Relaxed structures: Fm-3m LaH2(111) on P63/mmc La(0001)

12 cells of LaH2(111) on 13 of La(0001), with [1-21] along [7-5-20]; the film is strained by −2.3% and −2.3% in the plane and +1.0% along its normal. The learned potential PET-MAD placed the film on the substrate, for up to three pairs of terminations. DFT then relaxed up to 6 Å on each side of the interface, with the rest of the substrate held and the rest of the film rigid, and the same atoms of each slab alone.

The interface (96 H and 100 La atoms), relaxed in r2SCAN+rVV10:
196
Lattice="-3.7503 12.9913 0 -9.3757 -9.7435 0 0 0 35.84" pbc="T T F"
La -9.372 -7.584 6.572
La -7.496 -4.337 6.572
La -9.372 -1.089 6.572
La -5.621 -1.089 6.572
La -1.871 -1.089 6.572
La -11.247 2.159 6.572
La -7.496 2.159 6.572
La -3.746 2.159 6.572
La -9.372 5.407 6.572
La -5.621 5.407 6.572
La -1.871 5.407 6.572
La -7.496 8.655 6.572
La -3.746 8.655 6.572
La -7.489 -6.507 9.34
La -9.364 -3.259 9.34
La -5.613 -3.259 9.34
La -11.239 -0.012 9.34
La -7.489 -0.012 9.34
La -3.738 -0.012 9.34
La -13.114 3.236 9.34
La -9.364 3.236 9.34
La -5.613 3.236 9.34
La -1.863 3.236 9.34
La -7.489 6.484 9.34
La -3.738 6.484 9.34
La -5.613 9.732 9.34
La -5.432 -5.437 12.209
La -9.361 -5.223 12.225
La -11.394 4.212 12.202
La -5.59 1.059 12.282
La -5.593 7.492 12.341
La -11.19 -2.152 12.354
La -7.295 -2.084 12.367
La -3.761 -2.112 12.383
La -9.357 1.079 12.362
La -1.971 1.212 12.363
La -7.587 4.145 12.368
La -3.797 4.306 12.364
La -3.865 10.837 12.355
La -7.519 -6.652 14.713
La -1.096 -0.041 15.344
La -8.816 -2.524 15.353
La -4.827 -0.988 15.415
La -11.522 0.252 15.388
La -7.749 1.25 15.401
La -4.336 2.655 15.419
La -7.065 5.409 15.366
La -3.284 6.362 15.407
La -5.911 9.156 15.383
La -10.356 -6.055 15.498
La -5.615 -4.424 15.489
La -10.4 3.577 15.502
H -8.798 -2.345 17.745
H -1.251 -0.126 17.735
H -6.94 5.305 17.748
H -9.8 -6.102 17.826
H -5.943 -4.929 17.8
H -4.999 -1.175 17.792
H -11.563 0.35 17.787
H -7.832 1.432 17.785
H -4.152 2.584 17.8
H -10.615 4.125 17.822
H -3.215 6.358 17.805
H -5.95 9.118 17.787
La -9.072 -8.258 18.562
La -8.174 -4.493 18.558
La -4.369 -3.333 18.638
La -10.978 -1.807 18.584
La -7.208 -0.723 18.579
La -3.446 0.443 18.587
La -10.012 1.963 18.643
La -6.334 3.115 18.586
La -2.601 4.203 18.639
La -9.117 5.844 18.556
La -5.383 6.93 18.581
La -4.367 10.704 18.568
H -5.662 0.943 19.437
H -7.537 -6.634 19.46
H -10.349 -3.959 19.472
H -6.599 -2.879 19.464
H -2.79 -1.715 19.466
H -9.393 -0.21 19.472
H -1.878 2.045 19.467
H -12.195 2.578 19.468
H -8.505 3.674 19.466
H -4.792 4.758 19.47
H -7.561 7.459 19.467
H -3.784 8.525 19.453
H -9.092 -8.252 20.99
H -8.159 -4.476 20.988
H -4.402 -3.379 21.039
H -10.97 -1.771 21.005
H -7.22 -0.689 20.999
H -3.464 0.41 21.005
H -10.032 2.019 21.043
H -6.292 3.115 21.006
H -2.543 4.196 21.044
H -9.106 5.818 20.985
H -5.356 6.902 21.004
H -4.403 10.693 20.993
La -7.533 -6.634 21.897
La -10.343 -3.931 21.889
La -6.597 -2.848 21.888
La -2.837 -1.755 21.885
La -9.406 -0.148 21.887
La -5.659 0.944 21.861
La -1.904 2.029 21.889
La -12.221 2.572 21.887
La -8.476 3.655 21.887
La -4.73 4.737 21.888
La -7.539 7.438 21.885
La -3.783 8.524 21.872
H -9.723 -6.092 22.739
H -5.973 -5.009 22.739
H -8.786 -2.303 22.739
H -5.035 -1.22 22.739
H -1.285 -0.137 22.739
H -11.598 0.404 22.739
H -7.848 1.487 22.739
H -4.098 2.569 22.739
H -10.661 4.193 22.739
H -6.91 5.276 22.739
H -3.16 6.358 22.739
H -5.973 9.065 22.739
H -7.535 -6.633 24.324
H -10.347 -3.926 24.324
H -6.597 -2.844 24.324
H -2.847 -1.761 24.324
H -9.41 -0.137 24.324
H -5.659 0.945 24.324
H -1.909 2.028 24.324
H -12.222 2.569 24.324
H -8.472 3.652 24.324
H -4.722 4.735 24.324
H -7.535 7.441 24.324
H -3.784 8.524 24.324
La -9.722 -6.094 25.185
La -5.972 -5.012 25.185
La -8.785 -2.305 25.185
La -5.034 -1.223 25.185
La -1.284 -0.14 25.185
La -11.597 0.401 25.185
La -7.847 1.484 25.185
La -4.097 2.566 25.185
La -10.66 4.19 25.185
La -6.91 5.273 25.185
La -3.159 6.355 25.185
La -5.972 9.062 25.185
H -9.099 -8.257 26.074
H -8.162 -4.467 26.074
H -4.411 -3.385 26.074
H -10.974 -1.761 26.074
H -7.224 -0.678 26.074
H -3.474 0.404 26.074
H -10.037 2.028 26.074
H -6.287 3.111 26.074
H -2.536 4.193 26.074
H -9.099 5.817 26.074
H -5.349 6.9 26.074
H -4.411 10.689 26.074
H -9.72 -6.087 27.634
H -5.97 -5.004 27.634
H -8.783 -2.298 27.634
H -5.032 -1.215 27.634
H -1.282 -0.132 27.634
H -11.595 0.409 27.634
H -7.845 1.491 27.634
H -4.095 2.574 27.634
H -10.658 4.198 27.634
H -6.907 5.28 27.634
H -3.157 6.363 27.634
H -5.97 9.07 27.634
La -9.097 -8.257 28.417
La -8.159 -4.468 28.417
La -4.409 -3.385 28.417
La -10.972 -1.761 28.417
La -7.222 -0.679 28.417
La -3.472 0.404 28.417
La -10.035 2.028 28.417
La -6.284 3.11 28.417
La -2.534 4.193 28.417
La -9.097 5.817 28.417
La -5.347 6.899 28.417
La -4.409 10.688 28.417
H -7.534 -6.63 29.363
H -10.347 -3.924 29.363
H -6.596 -2.841 29.363
H -2.846 -1.759 29.363
H -9.409 -0.135 29.363
H -5.659 0.948 29.363
H -1.909 2.03 29.363
H -12.222 2.572 29.363
H -8.472 3.654 29.363
H -4.721 4.737 29.363
H -7.534 7.443 29.363
H -3.784 8.526 29.363

The strained slab of Fm-3m LaH2(111) alone (96 H and 48 La atoms), relaxed in r2SCAN+rVV10:
144
Lattice="-3.7503 12.9913 0 -9.3757 -9.7435 0 0 0 25.6" pbc="T T F"
H -9.73 -6.094 6.968
H -5.98 -5.011 6.968
H -8.792 -2.305 6.968
H -5.042 -1.222 6.968
H -1.292 -0.14 6.968
H -11.605 0.402 6.968
H -7.855 1.484 6.968
H -4.105 2.567 6.968
H -10.668 4.191 6.968
H -6.917 5.273 6.968
H -3.167 6.356 6.968
H -5.98 9.062 6.968
La -9.104 -8.259 7.935
La -8.166 -4.47 7.935
La -4.416 -3.387 7.935
La -10.979 -1.764 7.935
La -7.229 -0.681 7.935
La -3.478 0.402 7.935
La -10.041 2.026 7.935
La -6.291 3.108 7.935
La -2.541 4.191 7.935
La -9.104 5.815 7.935
La -5.354 6.897 7.935
La -4.416 10.686 7.935
H -7.542 -6.635 8.706
H -10.355 -3.929 8.706
H -6.605 -2.846 8.706
H -2.855 -1.764 8.706
H -9.418 -0.14 8.706
H -5.667 0.943 8.706
H -1.917 2.026 8.706
H -12.23 2.567 8.706
H -8.48 3.65 8.706
H -4.73 4.732 8.706
H -7.542 7.439 8.706
H -3.792 8.521 8.706
H -9.105 -8.258 10.268
H -8.167 -4.469 10.268
H -4.417 -3.386 10.268
H -10.98 -1.762 10.268
H -7.229 -0.68 10.268
H -3.479 0.403 10.268
H -10.042 2.027 10.268
H -6.292 3.11 10.268
H -2.542 4.192 10.268
H -9.104 5.816 10.268
H -5.354 6.899 10.268
H -4.417 10.688 10.268
La -7.542 -6.634 11.148
La -10.355 -3.927 11.148
La -6.604 -2.845 11.148
La -2.854 -1.762 11.148
La -9.417 -0.138 11.148
La -5.667 0.944 11.148
La -1.916 2.027 11.148
La -12.23 2.568 11.148
La -8.479 3.651 11.148
La -4.729 4.733 11.148
La -7.542 7.44 11.148
La -3.792 8.522 11.148
H -9.728 -6.093 12.004
H -5.978 -5.01 12.004
H -8.791 -2.304 12.004
H -5.04 -1.221 12.004
H -1.29 -0.138 12.004
H -11.603 0.403 12.004
H -7.853 1.485 12.004
H -4.103 2.568 12.004
H -10.666 4.192 12.004
H -6.915 5.275 12.004
H -3.165 6.357 12.004
H -5.978 9.064 12.004
H -7.54 -6.634 13.589
H -10.352 -3.927 13.589
H -6.602 -2.845 13.589
H -2.852 -1.762 13.589
H -9.415 -0.138 13.589
H -5.665 0.944 13.589
H -1.914 2.027 13.589
H -12.228 2.568 13.589
H -8.477 3.651 13.589
H -4.727 4.733 13.589
H -7.54 7.44 13.589
H -3.789 8.523 13.589
La -9.727 -6.096 14.45
La -5.977 -5.013 14.45
La -8.79 -2.306 14.45
La -5.04 -1.224 14.45
La -1.289 -0.141 14.45
La -11.603 0.4 14.45
La -7.852 1.483 14.45
La -4.102 2.565 14.45
La -10.665 4.189 14.45
La -6.915 5.272 14.45
La -3.164 6.354 14.45
La -5.977 9.061 14.45
H -9.104 -8.258 15.34
H -8.167 -4.468 15.34
H -4.417 -3.386 15.34
H -10.98 -1.762 15.34
H -7.229 -0.679 15.34
H -3.479 0.403 15.34
H -10.042 2.027 15.34
H -6.292 3.11 15.34
H -2.541 4.192 15.34
H -9.104 5.816 15.34
H -5.354 6.899 15.34
H -4.417 10.688 15.34
H -9.725 -6.088 16.9
H -5.975 -5.005 16.9
H -8.788 -2.299 16.9
H -5.037 -1.216 16.9
H -1.287 -0.134 16.9
H -11.6 0.408 16.9
H -7.85 1.49 16.9
H -4.1 2.573 16.9
H -10.663 4.197 16.9
H -6.912 5.279 16.9
H -3.162 6.362 16.9
H -5.975 9.068 16.9
La -9.102 -8.258 17.683
La -8.165 -4.469 17.683
La -4.414 -3.386 17.683
La -10.977 -1.763 17.683
La -7.227 -0.68 17.683
La -3.477 0.403 17.683
La -10.04 2.026 17.683
La -6.289 3.109 17.683
La -2.539 4.192 17.683
La -9.102 5.816 17.683
La -5.352 6.898 17.683
La -4.414 10.687 17.683
H -7.539 -6.632 18.629
H -10.352 -3.925 18.629
H -6.602 -2.842 18.629
H -2.851 -1.76 18.629
H -9.414 -0.136 18.629
H -5.664 0.947 18.629
H -1.914 2.029 18.629
H -12.227 2.571 18.629
H -8.477 3.653 18.629
H -4.726 4.736 18.629
H -7.539 7.442 18.629
H -3.789 8.525 18.629
